Relaxed structures: amorphous Si74H17O9 at 2.351 g/cm³

A learned potential made each cell by melting and quenching, and DFT then relaxed it at 0 K.

A cell of the glass, at a fixed density (H20O10Si85), relaxed in r2SCAN+rVV10:
115
Lattice="12.1944 0 0 0 12.1944 0 0 0 12.1944" pbc="T T T"
Si 8.731 0.965 0.091
Si 10.419 4.543 0.064
Si 10.598 2.197 0.289
Si 1.325 7.513 0.326
Si 11.738 10.61 0.265
Si 5.967 3.657 0.448
Si 9.439 10.971 0.436
Si 5.652 1.317 0.503
Si 3.333 10.949 0.604
Si 5.632 10.301 0.787
Si 2.012 4.277 1.028
Si 6.518 8.046 1.036
Si 2.022 1.871 1.091
Si 4.207 4.76 1.374
Si 1.325 10.574 1.803
Si 10.645 7.634 1.905
Si 7.519 1.466 1.986
Si 4.008 1.132 2.143
Si 11.039 5.365 2.098
Si 7.455 3.734 2.279
Si 5.151 6.619 2.339
Si 8.445 8.124 2.431
Si 1.5 8.366 2.447
Si 10.742 1.478 2.642
Si 8.791 10.392 2.609
Si 6.533 10.937 2.77
Si 0.812 1.44 3.034
Si 0.929 5.024 3.01
Si 4.042 3.231 3.134
Si 3.616 8.009 3.281
Si 9.212 4.854 3.351
Si 1.406 11.586 3.849
Si 11.834 8.392 3.871
Si 4.906 9.809 3.893
Si 6.834 0.609 4.049
Si 10.165 11.702 3.974
Si 3.68 11.796 3.97
Si 1.873 3.202 4.071
Si 6.039 3.659 4.131
Si 9.863 2.878 4.293
Si 8.189 6.719 4.267
Si 6.056 5.928 4.453
H 8.581 2.287 4.813
Si 0.822 6.589 4.811
Si 11.981 10.584 5.153
Si 3.022 7.219 5.353
Si 8.516 12.178 5.535
Si 6.093 9.404 5.835
Si 5.631 2.109 5.863
Si 4.037 0.351 6.133
Si 11.168 2.36 6.131
H 5.846 7.976 6.098
O 9.479 8.939 6.211
Si 2.149 3.252 6.325
Si 9.069 7.351 6.267
Si 4.763 6.026 6.371
Si 8.238 10.044 6.433
O 10.265 6.325 6.575
Si 12.127 0.318 6.746
H 6.698 1.963 6.846
Si 11.877 6.05 6.777
Si 2.897 8.951 6.829
Si 4.28 3.828 6.88
H 9.985 2.138 6.991
Si 0.669 9.546 7.105
Si 4.664 10.566 7.184
Si 2.14 1.132 7.275
Si 0.203 3.88 7.326
H 9.687 4.163 7.428
O 8.024 7.263 7.522
Si 8.453 0.711 7.75
O 7.28 4.724 7.75
O 5.475 6.601 7.805
H 8.112 10.167 7.91
O 8.15 2.249 8.248
Si 8.54 3.797 8.235
Si 6.999 6.258 8.25
H 7.273 12.167 8.281
Si 0.229 7.641 8.353
H 2.472 11.628 8.47
Si 10.531 0.063 8.555
Si 2.537 7.348 8.593
Si 1.451 10.654 8.984
H 10.488 10.839 8.997
Si 4.23 3.547 9.174
H 11.305 5.621 9.405
Si 5.075 10.287 9.436
Si 2.584 1.958 9.487
Si 0.472 2.985 9.465
H 9.881 9.216 9.481
H 6.211 9.307 9.526
H 5.55 3.113 9.687
O 8.836 4.173 9.785
H 9.675 6.89 9.788
Si 3.064 9.209 9.811
Si 3.524 5.663 9.919
O 7.302 6.31 9.852
Si 10.637 8.001 9.872
Si 11.318 1.356 10.348
Si 11.921 4.87 10.521
H 4.652 6.339 10.617
H 7.344 11.592 10.668
Si 0.515 11.782 10.742
Si 7.943 5.108 10.766
H 8.003 1.375 11.055
Si 5.938 11.671 11.134
O 6.668 4.316 11.326
Si 2.484 0.546 11.418
Si 1.698 5.57 11.372
H 8.858 9.992 11.658
H 6.82 7.469 11.895
O 8.989 5.403 11.971
Si 11.47 8.366 12.026
Si 3.109 8.79 11.989
H 4.3 7.905 12.181

A cell of the glass, at a fixed density (H20O11Si87), relaxed in r2SCAN+rVV10:
118
Lattice="12.3077 0 0 0 12.3077 0 0 0 12.3077" pbc="T T T"
Si 9.966 0.131 0.264
H 0.638 2.677 0.278
H 9.631 6.186 0.357
Si 7.524 10.44 0.399
Si 2.013 2.13 0.489
O 3.918 7.432 0.468
H 7.117 11.861 0.549
Si 7.037 3.537 0.577
Si 4.85 4.365 0.665
Si 10.971 6.725 0.713
Si 0.962 9.196 0.655
H 4.989 0.897 0.822
Si 5.297 6.624 0.867
Si 9.766 10.239 0.952
O 6.393 9.586 1.235
Si 1.636 0.039 1.288
Si 8.558 1.74 1.28
Si 2.523 7.544 1.381
Si 10.215 3.401 1.635
H 4.247 10.709 1.631
Si 1.624 5.367 1.774
Si 3.119 3.585 1.895
Si 11.752 0.43 1.955
Si 8.363 4.68 2.111
O 8.289 6.299 2.282
O 5.743 7.255 2.303
H 7.964 1.099 2.484
Si 3.438 11.583 2.506
Si 6.323 8.731 2.592
H 6.186 2.698 2.661
H 2.932 8.088 2.712
Si 12.128 9.624 2.677
Si 11.1 7.51 3.008
Si 10.425 11.142 3.023
H 7.604 11.232 3.095
Si 11.744 2.458 3.174
O 7.821 8.667 3.212
H 7.975 4.117 3.441
Si 8.81 7.38 3.379
H 2.812 10.402 3.439
O 5.306 9.442 3.626
H 4.462 6.776 3.856
Si 4.42 0.719 4.038
Si 3.191 2.634 3.993
Si 6.2 2.271 4.088
Si 1.544 5.333 4.139
Si 1.368 10.143 4.257
Si 7.946 11.426 4.529
Si 3.793 5.887 4.813
O 8.453 6.816 4.848
Si 1.171 3.115 4.881
Si 8.171 1.392 4.973
Si 10.309 2.288 4.951
Si 12.259 6.793 4.968
H 10.124 8.958 5.016
Si 4.804 3.813 5.227
H 6.857 4.82 5.178
Si 5.457 9.905 5.17
O 6.432 11.193 5.273
Si 9.235 9.901 5.75
O 3.995 10.354 5.701
Si 1.166 11.98 5.68
Si 8.014 5.543 5.78
Si 1.376 8.419 5.783
Si 3.509 11.968 5.873
O 6.108 8.685 6.002
Si 9.887 4.273 6.157
Si 11.537 0.896 6.445
Si 3.073 7.119 6.638
Si 11.507 5.751 6.935
Si 7.512 8.786 6.942
Si 1.128 10.219 7.234
Si 10.33 11.305 7.236
Si 7.769 1.554 7.252
Si 2.083 2.993 7.323
H 2.254 6.082 7.362
Si 4.46 3.449 7.511
H 10.031 8.419 7.552
Si 7.481 6.627 7.75
H 2.463 10.21 7.907
Si 4.034 0.049 8.049
Si 9.336 3.106 8.041
Si 5.708 1.602 8.264
Si 11.513 2.363 8.337
Si 0.542 4.376 8.344
Si 10.619 7.35 8.418
Si 8.498 12.016 8.397
Si 3.793 8.233 8.528
Si 6.969 10.299 8.633
Si 11.845 10.568 8.806
Si 2.18 1.173 8.914
Si 4.658 10.362 8.971
Si 5.614 6.943 9.087
Si 5.259 4.724 9.333
Si 8.881 6.395 9.587
Si 12.028 8.518 9.815
Si 1.945 7.691 9.918
Si 9.25 4.2 10.076
Si 0.568 12.198 10.1
Si 1.582 5.395 10.307
Si 6.749 1.523 10.415
H 9.342 9.576 10.426
Si 8.958 0.586 10.474
Si 11.194 1.517 10.486
Si 7.061 3.799 10.593
Si 7.856 9.597 10.604
Si 3.21 2.073 10.826
Si 7.13 7.43 10.758
Si 3.649 4.327 10.898
H 2.407 8.202 11.231
Si 4.132 10.842 11.188
Si 4.952 0.701 11.637
Si 10.902 3.525 11.691
Si 1.833 10.996 11.727
Si 11.211 8.759 12.004
H 4.7 9.783 12.048
Si 0.187 5.179 12.194
O 6.566 6.935 12.212

A cell of the glass, at a fixed density (H20O10Si86), relaxed in r2SCAN+rVV10:
116
Lattice="12.2387 0 0 0 12.2387 0 0 0 12.2387" pbc="T T T"
Si 11.955 2.326 0.307
Si 7.334 4.441 0.272
H 10.792 5.194 0.327
Si 7.694 10.216 0.265
Si 5.155 7.12 0.353
H 4.194 1.345 0.473
Si 1.194 9.83 0.577
Si 9.882 10.068 0.74
Si 2.824 1.715 0.845
Si 8.744 2.741 0.793
Si 10.647 3.977 1.172
Si 1.618 6.728 1.5
Si 1.713 11.988 1.487
H 3.085 7.036 1.597
Si 10.482 7.974 1.587
Si 4.455 8.987 1.654
Si 6.023 5.533 1.8
Si 6.301 10.306 2.081
Si 12.057 0.904 2.162
Si 10.187 11.814 2.216
H 5.358 1.318 2.403
Si 0.422 8.523 2.382
Si 8.523 1.254 2.486
Si 6.421 0.332 2.706
Si 2.852 3.07 2.748
Si 1.535 4.987 2.936
Si 4.881 4.042 3.261
Si 11.627 4.326 3.257
H 4.412 11.586 3.297
Si 2.952 11.876 3.418
Si 9.375 7.176 3.477
Si 7.356 6.043 3.587
H 5.945 3.132 3.77
H 7.775 4.616 3.825
Si 3.413 8.573 3.796
Si 11.526 2.192 4.033
Si 6.923 9.751 4.312
Si 10.405 10.794 4.333
Si 2.345 6.59 4.411
Si 9.22 2.203 4.497
Si 2.712 1.62 4.557
Si 10.522 5.625 4.799
Si 9.036 8.985 4.839
Si 6.993 11.977 4.877
Si 2.287 10.371 4.95
Si 3.921 5.102 5.157
Si 0.089 9.756 5.178
Si 5.219 8.58 5.276
H 2.673 3.928 5.532
Si 9.174 0.148 5.567
O 3.966 1.95 5.607
H 0.514 4.826 5.573
Si 6.218 6.573 5.593
Si 0.716 1.725 5.75
Si 9.026 4.228 5.883
Si 0.968 7.671 5.903
O 6.154 0.542 6.011
Si 1.344 3.87 6.338
Si 4.704 0.888 6.599
Si 11.339 6.654 6.714
H 7.206 9.824 6.772
Si 9.486 8.01 6.948
Si 3.354 11.287 6.881
Si 7.946 6.233 7.092
Si 4.862 5.342 7.16
Si 4.381 9.274 7.304
Si 12.001 0.489 7.437
Si 11.719 10.408 7.409
H 5.59 4.127 7.519
Si 9.759 0.893 7.655
Si 2.416 8.101 7.663
Si 9.056 3.057 7.876
H 7.245 11.854 7.932
O 5.063 1.625 7.998
O 7.398 2.992 8.045
Si 7.453 10.417 8.121
Si 1.665 4.665 8.448
Si 9.66 9.735 8.511
Si 11.759 5.565 8.718
Si 3.361 6.28 8.719
H 9.366 0.093 8.834
Si 1.158 9.63 8.836
Si 6.276 2.199 8.882
Si 2.469 11.489 9.025
Si 5.582 9.557 9.267
Si 0.895 0.876 9.367
Si 7.249 6.233 9.366
H 3.51 2.439 9.473
H 6.082 5.33 9.484
Si 2.092 2.782 9.647
Si 10.175 4.088 9.627
O 7.04 1.019 9.69
O 5.581 3.192 9.955
H 10.981 3.074 10.373
H 10.254 0.306 10.513
Si 4.122 10.868 10.524
Si 12.174 6.765 10.686
Si 6.424 7.972 10.734
Si 0.253 9.08 10.824
Si 10.217 9.299 10.751
Si 8.735 5.43 10.919
Si 3.409 6.894 11.046
Si 11.594 0.578 11.058
Si 7.356 0.908 11.271
H 4.695 11.959 11.35
O 7.523 8.962 11.462
O 8.683 1.789 11.634
Si 5.667 3.194 11.586
O 7.466 11.598 11.628
Si 10.122 7.13 11.657
Si 1.692 3.278 11.823
Si 1.609 5.626 11.759
H 11.99 11.601 11.81
Si 3.222 9.216 11.919
O 6.096 1.645 12.012
H 4.335 3.566 12.107

A cell of the glass, at a fixed density (H18O10Si82), relaxed in r2SCAN+rVV10:
110
Lattice="12.0563 0 0 0 12.0563 0 0 0 12.0563" pbc="T T T"
Si 7.669 9.572 0.05
O 4.621 2.737 0.143
O 2.017 2.88 0.111
Si 11.661 5.554 0.102
Si 8.125 5.947 0.22
Si 11.157 7.807 0.419
Si 7.617 1.452 0.52
Si 4.58 11.527 0.508
Si 5.465 9.33 0.747
Si 2.293 11.567 0.697
Si 4.171 6.468 0.895
Si 5.392 1.566 0.993
O 3.435 4.972 1.033
Si 8.942 7.948 0.985
Si 2.593 8.302 1.059
Si 8.445 11.436 1.216
Si 10.795 2.405 1.846
Si 0.509 8.384 2.094
Si 8.567 2.702 2.161
Si 8.168 4.897 2.223
Si 11.636 4.561 2.283
H 2.452 1.527 2.38
Si 0.856 10.725 2.382
Si 5.203 7.743 2.669
H 6.824 5.095 2.822
Si 3.595 9.599 2.89
Si 11.749 0.615 3.009
Si 5.313 1.622 3.297
H 4.786 4.423 3.302
H 2.666 4.609 3.28
Si 9.203 7.899 3.253
H 0.4 7.639 3.39
Si 9.947 5.687 3.496
Si 8.284 11.747 3.625
Si 1.665 1.662 3.654
Si 1.374 4.02 3.703
H 4.246 2.483 3.855
Si 4.627 11.543 3.93
Si 7.534 1.863 3.99
Si 7.061 7.606 4.076
H 2.417 6.999 4.312
Si 1.865 10.038 4.413
Si 3.871 7.123 4.613
Si 10.426 11.704 4.608
Si 4.941 4.978 4.662
Si 10.274 9.382 4.675
Si 6.595 11.002 5.04
Si 2.654 0.049 5.055
Si 6.945 5.72 5.431
Si 0.281 8.748 5.49
Si 9.192 5.322 5.657
O 4.454 3.934 5.85
Si 1.106 4.8 5.868
Si 6.658 8.937 5.89
Si 8.04 2.22 6.251
H 2.505 4.947 6.334
Si 4.409 8.425 6.507
O 4.957 1.498 6.604
Si 8.935 8.941 6.573
Si 0.271 6.799 6.691
Si 11.241 11.885 6.802
Si 7.638 0.015 6.867
Si 5.259 3.05 6.949
O 6.851 3.207 6.868
Si 3.402 1.032 6.969
Si 9.743 3.578 7.003
O 6.346 5.952 6.978
H 2.606 2.283 7.101
Si 9.965 6.944 7.132
Si 12.013 3.518 7.393
Si 0.451 10.015 7.4
Si 2.816 9.776 7.688
Si 9.404 10.85 7.803
Si 5.226 6.756 7.868
H 6.475 11.936 7.996
Si 12.007 1.424 8.276
H 2.246 3.964 8.439
O 3.981 5.813 8.379
O 4.725 3.347 8.452
H 11.961 4.396 8.607
Si 3.316 11.747 8.775
Si 1.074 7.101 8.914
Si 3.551 4.364 8.95
Si 11.528 8.775 9.147
Si 9.038 3.777 9.234
H 7.572 3.63 9.432
Si 9.668 7.389 9.39
H 6.499 1.717 9.453
Si 6.847 0.275 9.564
Si 2.713 8.554 9.643
Si 1.279 0.181 9.706
Si 10.223 1.866 9.744
H 0.878 5.838 9.656
Si 6.344 7.438 9.727
Si 7.995 9.015 9.753
Si 9.107 11.874 9.853
Si 4.975 11.179 10.279
O 3.429 4.4 10.551
Si 4.795 8.841 10.563
Si 9.789 5.427 10.705
H 5.842 4.554 10.98
H 8.045 1.96 11.243
Si 11.645 9.678 11.232
Si 1.846 9.764 11.398
Si 5.98 5.956 11.451
H 0.936 5.3 11.56
Si 1.435 1.393 11.673
Si 11.221 1.559 11.817
Si 10.313 11.472 11.873
Si 3.37 3.741 12.02

A cell of the glass, at a fixed density (H20O11Si86), relaxed in r2SCAN+rVV10:
117
Lattice="12.2638 0 0 0 12.2638 0 0 0 12.2638" pbc="T T T"
H 7.572 1.724 0.35
H 2.704 6.376 0.363
Si 2.248 0.838 0.534
Si 6.01 7.476 0.525
O 9.07 12.222 0.527
Si 9.477 10.659 0.607
Si 6.617 2.744 0.839
H 10.91 7.378 0.946
O 7.288 6.605 1.114
Si 3.177 4.629 1.28
Si 12.086 6.514 1.262
O 10.923 10.482 1.313
O 7.522 4.013 1.38
O 8.262 9.957 1.401
Si 5.288 11.708 1.396
Si 10.406 2.584 1.826
Si 3.242 2.415 1.914
H 1.892 4.989 1.961
Si 2.734 8.65 1.985
H 11.704 1.874 2.143
Si 7.1 5.369 2.189
Si 5.324 1.612 2.361
Si 11.115 4.751 2.45
Si 7.099 10.556 2.429
Si 3.351 10.789 2.383
Si 4.833 7.798 2.469
Si 1.449 12.075 2.465
Si 11.648 10.999 2.708
Si 4.793 5.499 2.775
Si 0.918 7.649 2.981
H 10.744 12.034 3.304
O 8.13 5.602 3.42
H 9.125 9.082 3.352
Si 9.05 2.03 3.655
H 8.04 3.104 3.85
Si 2.264 2.938 3.921
Si 9.65 5.988 3.909
Si 6.384 8.908 3.904
Si 7.9 12.258 3.92
Si 0.079 3.614 4.102
Si 11.9 9.191 4.086
Si 4.476 10.134 4.249
Si 9.769 8.316 4.443
Si 2.216 0.743 4.519
Si 6.063 1.308 4.527
Si 3.416 4.884 4.599
Si 1.972 6.714 4.81
H 6.505 6.004 5.032
Si 10.795 2.163 5.188
H 0.295 4.621 5.201
Si 4.319 12.235 5.208
O 9.962 5.376 5.398
Si 3.178 8.668 5.463
Si 1.16 9.782 5.7
Si 8.773 11.46 5.937
H 2.002 2.509 6.179
Si 0.981 11.986 6.155
Si 10.967 0.113 6.279
Si 6.449 2.494 6.538
Si 6.28 6.106 6.492
Si 8.839 9.184 6.473
Si 0.586 6.687 6.746
Si 4.116 5.164 6.791
Si 10.915 5.341 6.755
Si 11.321 3.093 7.223
Si 4.649 9.092 7.245
Si 6.822 8.235 7.256
Si 4.319 11.396 7.338
Si 7.838 0.845 7.406
H 9.049 1.718 7.492
Si 1.368 2.845 7.489
H 1.718 4.316 7.548
Si 7.411 4.439 7.623
Si 0.255 8.825 7.551
Si 4.513 3.085 7.741
Si 2.401 6.181 8.122
Si 2.199 11.832 8.134
Si 10.463 9.633 8.217
H 5.199 12.177 8.266
Si 9.425 5.242 8.519
Si 10.886 11.968 8.589
Si 2.885 1.695 8.927
H 6.229 10.567 8.9
Si 3.6 8.062 9.028
Si 1.734 9.739 9.14
H 8.475 10.244 9.239
H 9.617 0.141 9.26
Si 10.363 3.272 9.285
Si 5.739 4.325 9.307
Si 7.18 0.819 9.643
Si 7.063 7.819 9.559
Si 7.287 10.815 9.925
Si 5.228 6.506 10.039
Si 1.666 5.237 10.092
Si 4.918 1.141 10.187
Si 8.94 6.639 10.295
Si 0.061 0.08 10.493
Si 10.635 9.098 10.491
Si 8.713 2.315 10.556
Si 12.227 3.705 10.587
O 10.283 7.514 10.744
Si 1.523 1.983 10.903
Si 3.945 9.64 10.931
H 8.105 3.549 11.119
Si 0.464 10.086 11.058
Si 5.262 3.168 11.24
Si 6.289 9.239 11.26
Si 3.068 3.878 11.386
H 8.616 5.762 11.444
O 9.579 9.969 11.414
O 11.263 0.64 11.641
O 5.194 6.495 11.708
Si 4.042 11.898 11.692
Si 1.452 6.724 11.839
H 11.79 4.135 11.952
Si 2.107 8.892 12.097
Si 9.877 1.278 12.22

A cell of the glass, at a fixed density (H20O10Si86), relaxed in r2SCAN+rVV10:
116
Lattice="12.2387 0 0 0 12.2387 0 0 0 12.2387" pbc="T T T"
O 5.396 9.741 0.079
Si 0.418 2.307 0.22
Si 2.885 11.877 0.295
Si 4.728 5.661 0.405
Si 7.061 5.928 0.421
H 3.023 9.463 0.392
H 7.148 11.418 0.4
Si 7.692 0.541 0.453
Si 9.64 3.855 0.711
Si 1.037 4.44 0.853
Si 6.073 2.228 0.964
Si 10.488 7.824 1.111
Si 11.182 5.573 1.188
O 7.68 9.117 1.309
Si 6.116 9.556 1.476
Si 11.701 11.353 1.501
Si 7.507 3.936 1.558
Si 8.244 7.58 1.567
Si 9.638 0.223 1.722
Si 10.846 2.165 1.679
Si 1.775 7.759 2.247
Si 11.859 9.191 2.325
Si 2.712 4.005 2.401
O 5.543 8.307 2.392
O 5.994 10.87 2.42
Si 3.162 0.238 2.532
Si 3.625 6.098 2.475
Si 4.351 2.295 2.626
H 0.809 6.685 2.615
Si 0.89 0.254 3.088
O 7.793 7.263 3.257
H 3.802 11.472 3.42
Si 10.656 5.441 3.576
Si 9.083 11.352 3.665
Si 10.835 3.107 3.76
Si 6.35 8.002 3.782
Si 6.835 10.924 3.823
Si 7.339 3.834 3.853
Si 2.493 8.958 4.106
H 3.969 9.026 4.116
Si 10.489 9.537 4.132
Si 8.46 5.83 4.336
Si 1.607 3.922 4.398
H 9.776 8.296 4.539
O 6.702 9.404 4.482
Si 0.407 1.939 4.625
Si 5.146 3.4 4.587
Si 4.515 5.746 4.661
Si 1.53 11.002 4.749
O 5.695 6.947 4.763
O 6.108 12.024 4.784
Si 0.276 5.808 4.874
Si 8.978 2.688 4.968
Si 9.086 0.468 5.507
Si 1.656 7.485 5.732
H 4.667 9.542 5.836
Si 11.809 10.371 5.822
Si 6.952 0.223 6.176
H 8.665 9.105 6.341
Si 2.906 12.201 6.282
Si 4.072 2.147 6.376
Si 2.537 3.891 6.501
Si 7.849 6.051 6.511
H 6.528 1.589 6.563
Si 9.263 4.219 6.691
Si 3.275 6.082 6.677
Si 11.343 5.177 6.801
H 6.442 5.64 6.807
Si 0.094 1.401 6.898
Si 4.348 10.48 6.929
Si 10.675 12.044 6.978
Si 0.259 8.667 7.203
Si 8.788 7.99 7.312
Si 0.545 3.586 7.582
Si 6.38 11.02 7.838
Si 10.874 7.184 7.863
H 7.177 9.795 7.954
H 9.79 2.181 8.225
Si 1.524 0.004 8.321
H 7.997 3.654 8.34
Si 4.816 1.854 8.572
H 8.143 8.367 8.587
Si 4.104 7.107 8.691
H 5.592 7.064 8.661
Si 3.525 9.333 8.721
Si 10.512 10.408 8.661
Si 1.308 9.821 8.862
H 4.273 4.864 8.989
Si 6.315 0.299 9.529
Si 2.768 1.484 9.574
Si 10.244 1.667 9.562
Si 1.476 3.411 9.614
Si 7.355 4.094 9.642
Si 5.093 3.822 9.661
Si 11.767 12.122 9.71
H 7.031 7.183 9.979
Si 10.139 6.924 10.051
O 4.23 9.938 10.084
H 7.725 9.76 10.295
Si 9.008 10.522 10.421
Si 8.44 0.576 10.527
Si 7.963 6.141 10.486
H 7.729 3.054 10.641
Si 11.62 3.157 10.59
O 5.536 12.033 10.903
Si 1.682 5.262 10.962
Si 11.604 5.445 10.983
Si 3.433 6.75 10.987
Si 0.509 9.341 10.987
Si 10.477 8.861 11.267
Si 4.576 10.813 11.379
H 9.366 3.805 11.49
Si 0.658 11.529 11.769
Si 2.695 1.818 11.859
Si 4.529 3.378 11.872
Si 2.179 8.293 12.235
